Relaxed surfaces of ZrS2 (C2/m)

Miller indices refer to the conventional cell with roughly a = 18.5 Å, b = 3.7 Å, c = 84.2 Å, beta = 138.5°. A slab's termination, or an adsorbate's site, needn't be the most stable one. Unless it was free, the lattice is the bulk crystal's, which may come from another functional.

A (3 1 -14) slab (208 S and 104 Zr atoms), relaxed in r2SCAN+rVV10 with the first 136 atoms held:
312
Lattice="10.7574 0 0 5.224 57.0245 0 0 0 28.702" pbc="T T F"
Zr 10.762 43.949 11.728
S 10.655 3.285 11.765
Zr 13.787 46.029 11.828
S 2.922 5.363 11.865
S 9.337 28.437 11.935
S 4.194 32.697 11.891
Zr 6.054 48.107 11.927
S 5.947 7.442 11.966
S 6.943 35.631 12.004
Zr 9.079 50.185 12.027
S 8.971 9.523 12.065
S 12.873 29.397 12.109
Zr 12.103 52.263 12.127
S 1.235 11.597 12.162
S 9.982 37.97 12.169
Zr 15.128 54.34 12.227
S 4.264 13.66 12.262
S 13.035 40.074 12.291
Zr 7.396 56.418 12.326
Zr 5.196 1.472 12.426
S 7.318 15.764 12.384
S 4.427 24.338 12.444
S 5.307 42.137 12.391
Zr 8.221 3.55 12.526
S 10.357 18.103 12.549
S 8.329 44.212 12.488
Zr 11.246 5.627 12.626
S 7.963 25.298 12.618
S 11.352 46.292 12.588
Zr 3.513 7.705 12.725
S 2.348 21.037 12.662
S 14.377 48.371 12.688
Zr 6.537 9.785 12.825
S 6.645 50.449 12.788
Zr 9.562 11.866 12.925
S 11.721 26.011 12.875
S 9.67 52.527 12.887
Zr 1.835 13.938 13.028
Zr 12.819 23.583 13.029
S 12.695 54.605 12.987
Zr 4.875 15.996 13.132
S 15.719 56.683 13.087
S 2.763 1.736 13.187
Zr 7.871 18.127 13.226
Zr 10.643 20.565 13.248
S 5.787 3.814 13.286
S 8.812 5.892 13.386
S 1.079 7.97 13.486
S 4.103 10.048 13.585
S 10.404 23.048 13.631
S 7.128 12.129 13.685
Zr 5.849 26.224 13.715
S 7.255 32.533 13.727
S 9.993 34.735 13.678
S 12.975 36.804 13.749
S 10.159 14.209 13.789
S 2.437 16.272 13.893
S 8.157 20.543 13.915
Zr 9.563 26.852 13.927
S 5.253 38.867 13.853
S 5.419 18.341 13.964
S 5.007 30.029 14.011
S 8.284 40.947 13.957
S 11.309 43.028 14.057
S 14.332 45.107 14.156
S 6.6 47.184 14.256
Zr 4.769 32.512 14.394
Zr 7.541 34.949 14.416
S 9.624 49.262 14.356
Zr 10.537 37.08 14.51
S 12.649 51.34 14.455
Zr 13.351 29.493 14.613
Zr 13.576 39.139 14.614
S 4.917 53.418 14.555
Zr 5.85 41.211 14.717
S 7.941 55.496 14.655
S 5.742 0.549 14.755
S 3.691 27.065 14.767
Zr 8.875 43.291 14.817
S 8.767 2.627 14.854
Zr 11.899 45.371 14.917
S 1.034 4.705 14.954
S 7.449 27.779 15.024
S 13.064 32.039 14.98
Zr 14.923 47.449 15.016
S 4.059 6.784 15.055
S 5.055 34.973 15.093
Zr 7.191 49.527 15.116
S 7.083 8.865 15.154
S 10.985 28.739 15.198
Zr 10.216 51.605 15.216
S 10.105 10.939 15.251
S 8.094 37.312 15.258
Zr 13.24 53.682 15.316
S 2.377 13.002 15.351
S 11.147 39.416 15.38
Zr 5.508 55.76 15.415
Zr 3.308 0.814 15.515
S 5.43 15.106 15.473
S 2.539 23.68 15.533
S 14.177 41.479 15.48
Zr 6.333 2.892 15.615
S 8.469 17.445 15.638
S 6.441 43.554 15.577
Zr 9.358 4.969 15.715
S 6.075 24.64 15.707
S 9.465 45.634 15.677
Zr 1.625 7.047 15.814
S 11.218 20.379 15.751
S 12.49 47.713 15.777
Zr 4.649 9.127 15.914
S 4.757 49.791 15.877
Zr 7.674 11.208 16.014
S 9.833 25.353 15.964
S 7.782 51.869 15.976
Zr 10.705 13.28 16.117
Zr 10.931 22.925 16.118
S 10.807 53.947 16.076
Zr 2.987 15.338 16.221
S 13.831 56.025 16.176
S 0.875 1.078 16.276
Zr 5.984 17.469 16.315
Zr 8.755 19.907 16.337
S 3.9 3.156 16.375
S 6.924 5.234 16.475
S 9.949 7.312 16.575
S 2.215 9.39 16.674
S 8.517 22.39 16.72
S 5.24 11.471 16.774
Zr 3.961 25.566 16.804
S 5.367 31.875 16.816
S 8.106 34.077 16.767
S 11.087 36.146 16.838
S 8.271 13.551 16.878
S 14.123 38.209 16.942
S 11.307 15.614 16.982
S 8.433 31.487 7.235
S 10.88 34.022 7.171
S 13.621 36.309 7.169
S 5.841 38.377 7.286
S 8.856 40.449 7.38
S 11.89 42.509 7.486
S 4.161 44.582 7.585
S 7.191 46.653 7.689
S 10.217 48.727 7.791
S 13.243 50.803 7.892
S 5.51 52.883 7.992
S 8.53 54.971 8.089
S 6.317 0.051 8.179
S 9.304 2.196 8.248
S 1.529 4.322 8.323
S 4.548 6.403 8.426
Zr 8.76 33.603 8.35
Zr 11.487 36.034 8.355
Zr 3.678 38.207 8.432
S 7.571 8.485 8.525
Zr 6.699 40.275 8.534
S 10.59 10.573 8.623
S 7.287 28.354 8.568
Zr 9.732 42.338 8.641
S 2.852 12.653 8.718
Zr 6.602 30.666 8.689
Zr 12.762 44.404 8.741
S 5.887 14.724 8.809
Zr 5.032 46.477 8.842
S 8.968 16.82 8.943
S 6.234 33.475 8.881
S 8.943 36.241 8.929
Zr 8.059 48.552 8.943
S 4.188 30.33 9.039
Zr 11.084 50.628 9.043
S 3.807 22.151 9.098
S 11.92 38.573 9.083
Zr 14.109 52.706 9.143
S 12.057 19.085 9.2
S 4.197 40.69 9.197
Zr 6.373 54.787 9.242
S 7.231 42.757 9.298
Zr 9.39 56.876 9.339
Zr 7.169 1.962 9.429
S 10.266 44.815 9.407
Zr 10.146 4.111 9.5
S 6.226 24.996 9.494
S 9.908 26.078 9.503
S 13.291 46.884 9.504
Zr 2.407 6.204 9.602
S 2.73 26.636 9.647
S 5.559 48.957 9.601
Zr 5.432 8.285 9.702
S 8.583 51.033 9.701
Zr 8.456 10.369 9.802
S 11.608 53.11 9.8
Zr 11.482 12.456 9.902
S 14.63 55.188 9.9
S 1.665 0.245 10.003
Zr 3.769 14.528 10.002
Zr 3.929 24.51 10.015
S 4.672 2.333 10.109
Zr 6.841 16.586 10.105
S 7.656 4.441 10.221
Zr 9.88 18.746 10.205
Zr 12.611 21.299 10.225
S 10.678 6.562 10.333
S 2.946 8.646 10.436
Zr 7.711 26.811 10.402
S 5.968 10.726 10.537
S 8.989 12.808 10.642
S 12.114 23.692 10.672
S 9.246 33.127 10.718
S 11.958 35.329 10.668
S 4.149 37.411 10.716
S 12.023 14.887 10.752
Zr 11.441 27.335 10.835
S 7.17 39.479 10.815
S 4.311 16.934 10.863
S 7.279 18.976 10.941
S 9.975 21.174 10.88
S 10.199 41.547 10.924
S 13.24 43.619 11.028
S 6.999 30.681 11.105
S 5.507 45.696 11.13
S 8.532 47.772 11.232
Zr 6.62 33.172 11.273
Zr 9.395 35.607 11.301
S 11.557 49.85 11.332
Zr 4.469 30.112 11.427
Zr 12.387 37.75 11.396
S 14.582 51.927 11.432
Zr 4.671 39.814 11.509
S 6.849 54.006 11.53
Zr 7.704 41.894 11.614
S 9.873 56.087 11.623
S 7.672 1.15 11.703
S 5.574 27.742 11.784
S 3.417 17.787 16.915
S 6.128 20.009 16.85
S 6.416 40.286 17.017
Zr 7.807 26.39 17.066
S 9.447 42.368 17.119
S 3.057 29.302 17.246
S 12.473 44.447 17.215
S 4.741 46.525 17.314
Zr 13.591 31.879 17.379
Zr 5.564 34.367 17.422
S 7.767 48.603 17.414
Zr 8.57 36.508 17.532
S 10.791 50.68 17.513
Zr 11.321 29.011 17.581
Zr 11.617 38.573 17.645
S 13.816 52.758 17.613
Zr 3.904 40.634 17.744
S 6.083 54.836 17.713
Zr 6.939 42.709 17.84
S 9.108 56.914 17.812
S 6.908 1.968 17.913
Zr 9.964 44.79 17.94
S 9.933 4.046 18.014
Zr 12.99 46.868 18.04
S 2.2 6.125 18.116
S 11.217 31.307 18.114
Zr 5.258 48.946 18.139
S 5.224 8.203 18.216
S 4.194 23.25 18.193
Zr 8.283 51.024 18.239
S 8.249 10.276 18.315
S 9.163 27.996 18.309
Zr 11.308 53.102 18.339
S 11.283 12.364 18.422
S 12.702 26.115 18.353
Zr 14.333 55.18 18.439
Zr 1.376 0.233 18.539
S 5.596 26.514 18.527
S 3.315 33.996 18.453
Zr 4.401 2.311 18.639
S 3.548 14.612 18.597
Zr 7.426 4.39 18.739
S 6.395 36.291 18.681
Zr 10.449 6.468 18.838
S 6.393 17.012 18.794
S 9.484 38.383 18.834
Zr 2.714 8.547 18.938
S 9.016 19.696 18.896
S 11.374 22.543 18.857
S 12.524 40.474 18.915
Zr 5.738 10.622 19.037
S 4.816 42.521 19.03
Zr 8.763 12.686 19.139
Zr 8.887 22.291 19.077
S 7.832 44.615 19.113
Zr 11.758 14.786 19.247
Zr 3.776 17.129 19.247
Zr 6.447 19.514 19.194
S 10.863 46.688 19.22
S 8.307 24.701 19.289
S 13.887 48.768 19.317
S 6.155 50.846 19.417
Zr 2.406 24.144 19.55
S 9.18 52.925 19.516
S 12.204 55.002 19.616
S 10.005 0.056 19.715
Zr 5.838 24.277 19.712
S 2.272 2.134 19.815
S 5.296 4.213 19.914
S 8.32 6.292 20.013
S 11.342 8.374 20.112
S 3.606 10.458 20.206
S 6.628 12.536 20.3
S 4.291 19.335 20.261
S 6.734 21.884 20.301
S 9.638 14.592 20.428
S 1.685 16.85 20.423
S 4.034 24.551 21.328

A (3 1 -12) slab (208 S and 104 Zr atoms), relaxed in r2SCAN+rVV10 with the first 126 atoms held:
312
Lattice="10.7574 0 0 1.4484 56.05 0 0 0 28.6346" pbc="T T F"
S 1.626 0.915 11.836
Zr 11.899 46.237 11.759
S 0.964 26.77 11.864
Zr 8.875 44.159 11.889
S 7.255 33.346 11.991
Zr 5.85 42.08 12.019
S 10.807 54.888 11.966
Zr 2.819 40.009 12.146
S 7.782 52.812 12.096
S 2.348 21.803 12.2
S 4.757 50.736 12.226
Zr 2.061 24.374 12.284
Zr 10.537 37.951 12.268
S 10.357 18.874 12.411
Zr 7.541 35.823 12.41
S 1.732 48.66 12.356
S 7.318 16.531 12.505
S 9.465 46.582 12.485
S 4.264 14.426 12.616
S 5.007 30.888 12.55
S 6.441 44.503 12.616
S 1.235 12.365 12.744
Zr 5.849 27.074 12.675
Zr 4.769 33.398 12.657
S 3.419 42.431 12.748
Zr 10.643 21.398 12.834
Zr 9.563 27.722 12.817
S 8.971 10.292 12.876
S 10.404 23.908 12.942
S 11.147 40.369 12.876
S 5.947 8.214 13.007
S 8.094 38.265 12.986
S 2.922 6.136 13.136
Zr 7.871 18.973 13.082
S 5.055 35.922 13.081
Zr 4.875 16.845 13.224
Zr 2.593 30.422 13.207
S 10.655 4.06 13.266
Zr 1.835 14.787 13.346
S 2.306 32.993 13.292
S 7.63 1.984 13.396
Zr 9.562 12.716 13.473
S 8.157 21.45 13.501
S 6.054 55.957 13.526
Zr 6.537 10.637 13.603
S 3.691 28.026 13.628
Zr 3.513 8.559 13.733
S 3.029 53.881 13.656
S 5.419 19.266 13.792
S 7.449 28.764 13.805
S 10.761 51.805 13.785
Zr 0.488 6.483 13.863
S 2.437 17.202 13.949
S 10.985 29.737 13.872
S 7.737 49.729 13.915
Zr 8.221 4.407 13.993
S 4.712 47.653 14.045
Zr 5.196 2.33 14.122
S 10.159 15.14 14.073
S 7.128 13.062 14.199
S 1.687 45.577 14.175
Zr 2.171 0.254 14.252
S 4.103 10.982 14.329
S 9.421 43.5 14.305
S 6.396 41.421 14.435
Zr 11.353 54.228 14.382
S 1.079 8.906 14.459
Zr 8.328 52.152 14.512
S 8.812 6.83 14.589
S 3.366 39.342 14.561
Zr 5.303 50.076 14.642
S 5.787 4.753 14.719
S 11.087 37.28 14.686
S 2.763 2.677 14.849
S 2.539 24.745 14.762
S 6.075 25.719 14.83
S 8.106 35.216 14.843
Zr 2.278 48 14.772
Zr 10.011 45.923 14.902
S 10.495 0.601 14.979
S 9.833 26.456 15.007
Zr 6.987 43.845 15.032
S 5.367 33.033 15.134
S 8.919 54.575 15.109
Zr 3.962 41.766 15.161
S 5.894 52.499 15.239
S 11.218 21.489 15.343
Zr 11.689 39.695 15.288
Zr 10.931 24.06 15.427
Zr 8.649 37.638 15.411
S 2.869 50.423 15.369
S 10.602 48.346 15.498
S 5.43 16.217 15.648
S 8.469 18.56 15.554
Zr 5.653 35.51 15.553
S 7.577 46.269 15.628
S 3.12 30.574 15.693
S 2.377 14.113 15.758
Zr 3.961 26.76 15.818
Zr 2.881 33.085 15.8
S 4.553 44.19 15.758
S 10.105 12.052 15.887
S 1.531 42.117 15.89
S 7.083 9.979 16.019
Zr 8.755 21.084 15.977
Zr 7.675 27.408 15.96
S 9.26 40.056 16.019
S 4.059 7.9 16.149
S 8.517 23.594 16.084
S 6.207 37.951 16.129
Zr 5.984 18.659 16.224
S 3.167 35.608 16.223
S 1.034 5.823 16.279
S 8.767 3.746 16.409
Zr 2.987 16.531 16.366
Zr 11.463 30.108 16.35
S 11.176 32.679 16.434
S 5.742 1.67 16.538
Zr 10.705 14.473 16.489
Zr 7.674 12.402 16.616
S 6.269 21.136 16.643
Zr 4.649 10.324 16.745
S 4.166 55.644 16.668
S 1.803 27.712 16.77
S 11.898 53.568 16.798
Zr 1.625 8.246 16.876
S 3.491 52.885 7.029
S 11.372 50.478 7.341
S 8.349 48.391 7.485
S 5.312 46.349 7.598
S 2.28 44.295 7.716
S 10.015 42.222 7.849
S 6.988 40.152 7.975
S 3.977 38.07 8.12
S 9.855 26.828 8.274
S 1.006 35.978 8.256
Zr 1.4 52.541 8.337
Zr 4.007 54.899 8.302
S 3.503 1.047 8.525
S 8.993 33.704 8.529
Zr 9.205 50.429 8.509
S 3.851 22.583 8.562
S 6.243 25.587 8.571
S 2.792 27.074 8.556
S 6.398 31.333 8.629
Zr 6.181 48.384 8.629
Zr 3.151 46.331 8.748
Zr 10.884 44.263 8.876
S 9.683 52.996 8.927
S 1.694 55.161 8.916
S 9.016 17.169 8.988
S 1.351 19.49 8.99
Zr 7.859 42.192 9.005
S 5.909 15.078 9.07
Zr 4.834 40.122 9.133
S 6.7 50.936 9.059
S 2.862 13.019 9.205
Zr 3.93 24.967 9.241
S 3.668 48.877 9.198
S 10.594 10.951 9.336
Zr 1.819 38.047 9.268
S 11.399 46.804 9.348
Zr 9.625 35.89 9.43
S 7.579 8.863 9.476
S 8.374 44.73 9.478
S 4.553 6.795 9.59
Zr 7.829 27.129 9.618
Zr 6.812 33.581 9.592
S 5.348 42.659 9.611
S 1.558 4.69 9.749
Zr 0.784 27.88 9.718
S 2.319 40.585 9.736
S 9.277 2.674 9.788
Zr 1.852 21.786 9.758
S 1.395 24.266 9.894
S 7.052 36.176 9.93
S 10.044 38.463 9.853
Zr 9.894 19.231 10.013
Zr 6.859 17.077 10.149
Zr 4.596 30.746 10.167
S 4.241 33.358 10.206
Zr 3.783 15.029 10.273
S 6.509 0.325 10.351
Zr 0.735 12.967 10.404
S 10.024 21.748 10.366
Zr 8.465 10.886 10.535
S 5.774 28.449 10.516
S 4.842 54.176 10.456
S 2.211 30.059 10.607
Zr 5.442 8.807 10.665
S 7.316 19.554 10.675
S 9.403 29.043 10.716
S 1.902 52.059 10.685
Zr 2.426 6.723 10.793
S 4.332 17.513 10.839
Zr 4.174 0.659 10.908
Zr 10.172 4.656 10.919
S 9.65 49.971 10.873
S 1.274 15.47 10.965
S 6.625 47.905 10.994
Zr 7.194 2.558 11.054
S 8.991 13.395 11.094
S 3.615 45.83 11.111
S 5.967 11.314 11.22
S 11.35 43.744 11.238
Zr 2.457 54.618 11.327
S 2.946 9.235 11.352
S 8.325 41.666 11.364
Zr 10.206 52.489 11.36
S 10.686 7.158 11.471
S 5.297 39.587 11.49
Zr 7.164 50.42 11.493
S 7.681 5.084 11.622
S 2.274 37.519 11.628
Zr 4.14 48.342 11.619
S 4.705 3.03 11.658
S 4.441 25.033 11.691
S 7.999 25.938 11.761
S 10.065 35.443 11.805
S 3.459 19.039 16.83
S 5.525 28.544 16.874
S 9.083 29.449 16.944
Zr 9.384 6.14 17.016
S 0.493 16.963 17.007
S 5.843 49.398 17.013
S 8.819 51.452 16.977
Zr 6.36 4.062 17.141
S 8.227 14.895 17.144
S 2.838 47.325 17.164
Zr 3.319 1.993 17.275
S 5.199 12.816 17.271
S 10.578 45.247 17.282
Zr 1.758 55.915 17.307
S 2.174 10.738 17.397
S 7.557 43.168 17.415
S 9.909 8.652 17.524
S 4.533 41.088 17.541
S 6.899 6.577 17.641
Zr 6.33 51.924 17.581
S 1.492 39.013 17.669
Zr 3.352 49.826 17.715
Zr 9.351 53.823 17.727
S 3.874 4.512 17.761
S 9.192 36.969 17.795
Zr 11.099 47.76 17.842
S 0.865 2.424 17.949
S 4.121 25.44 17.918
S 11.313 24.423 18.027
S 6.208 34.928 17.96
Zr 8.082 45.676 17.97
S 7.75 26.033 18.119
Zr 5.059 43.597 18.1
S 8.682 0.306 18.178
Zr 2.032 41.515 18.231
S 3.5 32.734 18.269
S 7.015 54.157 18.284
S 9.283 21.124 18.428
Zr 9.741 39.453 18.362
Zr 8.928 23.737 18.467
Zr 6.665 37.406 18.486
Zr 3.63 35.251 18.622
S 6.472 18.306 18.704
S 1.371 30.216 18.741
S 3.48 16.019 18.782
S 4.247 51.808 18.847
S 0.448 13.897 18.899
Zr 1.982 26.602 18.917
Zr 0.915 32.696 18.876
S 11.966 49.792 18.886
S 8.176 11.824 19.023
Zr 6.712 20.902 19.042
Zr 5.695 27.354 19.016
S 8.971 47.687 19.045
S 5.15 9.752 19.156
Zr 3.9 18.592 19.205
S 5.945 45.619 19.159
S 2.125 7.678 19.287
S 2.93 43.531 19.298
S 9.856 5.605 19.437
Zr 0.948 16.435 19.367
Zr 9.594 29.515 19.394
S 10.662 41.463 19.43
Zr 8.69 14.36 19.502
S 6.824 3.547 19.576
Zr 5.665 12.29 19.63
S 1.416 34.992 19.644
S 4.508 37.313 19.647
S 7.615 39.404 19.565
S 3.842 1.486 19.708
S 2.521 55.371 19.719
Zr 2.64 10.22 19.758
Zr 10.373 8.152 19.886
Zr 7.343 6.098 20.005
S 7.126 23.149 20.006
Zr 4.319 4.054 20.126
S 4.531 20.778 20.105
S 10.732 27.409 20.078
S 7.281 28.896 20.063
S 9.673 31.9 20.073
S 10.021 53.435 20.11
Zr 1.367 1.942 20.298
Zr 10.965 55.633 20.333
S 1.761 18.505 20.378
S 3.669 27.655 20.36
S 9.547 16.412 20.514
S 6.536 14.33 20.659
S 3.509 12.26 20.786
S 0.486 10.188 20.919
S 8.212 8.133 21.036
S 5.175 6.091 21.149
S 2.152 4.005 21.294
S 10.033 1.597 21.606

A (3 1 -11) slab (208 S and 104 Zr atoms), relaxed in r2SCAN+rVV10 with the first 162 atoms held:
312
Lattice="10.7574 0 0 -0.4395 55.825 0 0 0 30.0336" pbc="T T F"
Zr 0.692 13.227 11.836
S 7.306 19.785 11.786
S 4.81 6.638 11.87
S 9.993 35.768 11.937
Zr 5.85 42.326 11.887
S 1.732 48.914 11.853
S 1.785 4.573 12.117
Zr 8.425 11.159 12.083
S 4.325 17.733 12.059
Zr 2.819 40.266 12.13
S 9.465 46.847 12.099
Zr 5.401 9.091 12.33
S 1.289 15.681 12.299
S 6.441 44.779 12.346
S 9.518 2.507 12.363
S 4.427 25.31 12.446
S 7.255 33.605 12.351
Zr -0.221 38.218 12.368
S 9.016 13.613 12.542
S 7.963 26.285 12.459
S 6.493 0.441 12.61
Zr 2.376 7.025 12.576
S 0.964 27.032 12.594
Zr 7.541 36.101 12.63
S 3.419 42.717 12.595
Zr 10.109 4.96 12.823
S 5.991 11.544 12.788
S 0.39 40.666 12.839
S 3.029 54.201 12.856
S 2.967 9.478 13.036
S 5.007 31.182 13.047
Zr 4.769 33.694 13.013
Zr 7.084 2.894 13.069
Zr 2.061 24.663 13.149
S 8.094 38.572 13.067
S 0.004 52.135 13.103
S 2.348 22.091 13.209
Zr 4.059 0.829 13.316
S -0.057 7.412 13.282
S 5.055 36.238 13.294
S 7.737 50.07 13.349
Zr 5.849 27.381 13.386
S 7.675 5.347 13.529
Zr 9.563 28.036 13.492
S 10.357 19.179 13.585
S 4.712 48.004 13.596
Zr 0.595 54.588 13.562
Zr 2.593 30.754 13.73
S 2.306 33.325 13.669
S 4.65 3.281 13.775
S 7.318 16.845 13.811
S 10.404 24.235 13.831
S 1.687 45.939 13.843
Zr 8.328 52.522 13.809
Zr -0.115 21.722 13.865
S 1.626 1.216 14.022
S 4.264 14.75 14.039
S 9.421 43.872 14.09
Zr 5.303 50.457 14.055
Zr 7.871 19.315 14.249
S 1.235 12.699 14.284
S 3.691 28.385 14.284
S 6.396 41.804 14.336
Zr 2.278 48.391 14.302
S 8.919 54.975 14.268
S 7.449 29.131 14.419
S 0.228 30.107 14.432
S 8.971 10.637 14.532
Zr 4.875 17.199 14.51
S 8.157 21.812 14.527
Zr 10.011 46.326 14.549
S 5.894 52.91 14.515
S 3.366 39.736 14.579
Zr 1.835 15.151 14.748
S 5.947 8.569 14.779
S 0.33 37.684 14.82
Zr 6.987 44.258 14.795
S 2.869 50.844 14.762
S 5.419 19.648 14.941
S 2.922 6.502 15.026
Zr 9.562 13.091 14.992
Zr 3.962 42.19 15.042
S -0.156 48.778 15.008
S 8.106 35.632 15.093
Zr 6.537 11.022 15.238
S 2.437 17.597 15.214
S 10.655 4.436 15.272
Zr 0.931 40.129 15.285
S 7.577 46.711 15.254
S 7.63 2.371 15.519
Zr 3.513 8.955 15.485
S 10.159 15.545 15.454
S 5.367 33.468 15.506
Zr 8.649 38.082 15.524
S 4.553 44.643 15.501
S 2.539 25.173 15.602
S 6.075 26.149 15.614
Zr 0.488 6.889 15.732
S 7.128 13.476 15.697
S 9.833 26.896 15.749
S 1.531 42.581 15.75
S 4.605 0.305 15.765
Zr 5.653 35.965 15.785
S 4.103 11.408 15.944
Zr 8.221 4.824 15.978
S 9.26 40.53 15.994
S 1.141 54.065 16.012
Zr 5.196 2.758 16.225
S 1.079 9.342 16.191
S 3.12 31.046 16.203
Zr 2.881 33.558 16.168
S 6.207 38.436 16.223
Zr 0.173 24.527 16.304
S 8.874 51.999 16.258
S 8.812 7.276 16.438
S 0.46 21.955 16.365
S 3.167 36.102 16.449
Zr 2.171 0.693 16.471
Zr 3.961 27.245 16.542
S 5.849 49.934 16.505
Zr 7.675 27.9 16.647
S 5.787 5.211 16.684
S 8.469 19.043 16.74
Zr 9.465 54.452 16.718
S 0.419 33.189 16.824
S 2.824 47.868 16.751
S 2.763 3.145 16.931
Zr 0.706 30.617 16.885
S 5.43 16.709 16.966
Zr 8.755 21.586 17.021
S 8.517 24.099 16.986
S -0.201 45.803 16.998
Zr 6.44 52.386 16.964
S 10.495 1.08 17.177
S 2.377 14.614 17.194
S 7.533 43.736 17.245
Zr 3.415 50.321 17.211
S 10.105 12.563 17.439
Zr 5.984 19.179 17.404
S 1.803 28.249 17.44
S 7.031 54.839 17.424
S 4.509 41.668 17.492
Zr 0.39 48.255 17.457
S 5.561 28.995 17.575
S 9.097 29.971 17.587
S 7.083 10.501 17.688
Zr 2.987 17.062 17.665
S 6.269 21.676 17.683
S 1.478 39.599 17.735
Zr 8.123 46.189 17.704
S 4.006 52.773 17.67
S 4.059 8.433 17.935
Zr -0.052 15.015 17.904
S 0.982 50.708 17.917
S 9.199 37.548 17.975
Zr 5.099 44.122 17.951
Zr 7.674 12.955 18.147
S 3.531 19.512 18.096
S 1.034 6.366 18.181
S 6.218 35.496 18.248
Zr 2.074 42.054 18.197
S 8.714 48.642 18.163
S 0.176 17.423 7.134
S 7.967 15.076 7.491
S 4.886 13.054 7.693
S 1.832 11.045 7.913
S 1.356 21.846 7.995
S 9.53 9.032 8.124
Zr 0.616 19.588 8.184
S 6.461 7.022 8.333
Zr 8.795 17.184 8.37
S 3.408 5.015 8.543
Zr 5.784 15.126 8.621
S 9.027 19.821 8.702
S 0.389 2.949 8.8
Zr 2.72 13.127 8.837
S 6.286 17.693 8.878
S 8.121 0.885 9.045
S 9.91 26.969 8.957
Zr 10.432 11.102 9.064
S 3.264 15.69 9.124
S 6.448 31.522 9.112
Zr 7.383 9.074 9.294
S 6.287 25.783 9.268
S 2.846 27.226 9.287
S 4.655 54.647 9.29
S 0.21 13.657 9.39
Zr 4.311 7.08 9.499
S 1.631 52.583 9.535
Zr 1.277 5.025 9.745
S 7.924 11.621 9.65
S 9.368 50.516 9.784
S 4.883 9.607 9.902
S 4.234 22.66 9.874
Zr 9.01 2.959 9.992
Zr 4.011 25.113 10.045
S 6.347 48.455 10.014
Zr 6.477 33.809 10.074
S 6.849 36.145 10.111
Zr 5.985 0.895 10.238
S 1.816 7.561 10.159
Zr 7.875 27.348 10.258
S 3.351 46.349 10.295
S 9.542 5.497 10.403
S 1.468 19.346 10.439
Zr 1.957 22.039 10.447
Zr 0.833 28.049 10.391
S 0.335 44.274 10.546
Zr 2.52 54.656 10.485
S 6.516 3.432 10.65
S 4.112 33.491 10.594
S 1.492 24.463 10.672
Zr 4.642 30.832 10.674
S 8.015 42.26 10.726
Zr 10.254 52.59 10.731
S 9.249 16.929 10.762
S 3.491 1.368 10.897
S 4.95 40.255 10.915
S 6.187 14.813 11.016
S 1.85 38.276 11.05
Zr 7.231 50.524 10.976
S 5.79 28.65 11.132
S 0.027 55.128 11.144
S 3.163 12.775 11.226
Zr 9.742 19.56 11.177
S 2.224 30.276 11.151
Zr 4.217 48.444 11.22
Zr 6.765 17.352 11.344
S 9.431 29.271 11.327
S 10.073 21.977 11.378
S 7.76 53.061 11.389
S 0.137 10.708 11.45
Zr 1.201 46.373 11.467
Zr 3.698 15.322 11.582
S 4.739 50.989 11.636
S 7.865 8.646 11.674
Zr 8.941 44.303 11.708
Zr 4.583 10.977 18.326
S 8.785 4.291 18.397
S 5.659 46.634 18.36
Zr 9.827 39.958 18.451
S 5.764 2.219 18.644
Zr 1.566 8.907 18.567
S 2.63 44.572 18.584
S 4.093 26.009 18.706
S 3.451 33.304 18.656
Zr 6.759 37.929 18.69
Zr 9.307 6.837 18.813
S 10.361 42.506 18.807
S 2.74 0.153 18.89
S 0.542 25.004 18.882
S 7.734 26.631 18.902
Zr 3.783 35.72 18.856
S 0.917 17.005 18.984
S 7.337 40.467 19.018
Zr 6.293 4.757 19.057
S 8.574 15.026 19.118
S 10.033 53.912 19.137
Zr 3.27 2.691 19.303
S 5.509 13.02 19.308
S 4.276 38.351 19.272
S 9.412 21.789 19.439
Zr 8.882 24.449 19.36
S 1.275 30.817 19.362
S 7.008 51.848 19.384
Zr 0.246 0.625 19.549
S 2.432 11.006 19.488
Zr 1.934 27.232 19.642
Zr 0.81 33.242 19.587
S 1.299 35.934 19.595
S 3.982 49.783 19.631
S 10.173 8.932 19.738
Zr 5.649 27.933 19.776
Zr 7.539 54.385 19.795
S 6.675 19.135 19.923
S 0.95 47.719 19.875
S 7.177 6.825 20.02
Zr 7.047 21.471 19.96
Zr 9.513 30.168 19.989
Zr 4.515 52.321 20.042
S 8.641 45.674 20.131
S 4.156 4.765 20.25
S 9.29 32.62 20.16
Zr 1.49 50.256 20.289
S 5.6 43.66 20.383
S 1.135 2.697 20.498
Zr 9.213 48.201 20.535
S 2.557 41.624 20.644
S 8.869 0.633 20.744
S -0.079 28.055 20.747
Zr 6.141 46.206 20.739
S 7.238 29.498 20.765
S 7.076 23.759 20.921
S 10.261 39.591 20.91
Zr 3.092 44.179 20.969
S 5.403 54.395 20.989
S 3.614 28.311 21.077
S 7.238 37.587 21.155
Zr 0.046 42.153 21.197
S 2.378 52.331 21.233
S 4.497 35.46 21.331
Zr 7.74 40.155 21.412
S 10.116 50.266 21.49
Zr 4.729 38.096 21.664
S 7.063 48.258 21.701
Zr 2.15 35.692 21.85
S 3.994 46.249 21.91
S 1.411 33.435 22.039
S 0.934 44.236 22.12
S 8.638 42.226 22.34
S 5.557 40.205 22.543
S 2.59 37.858 22.9
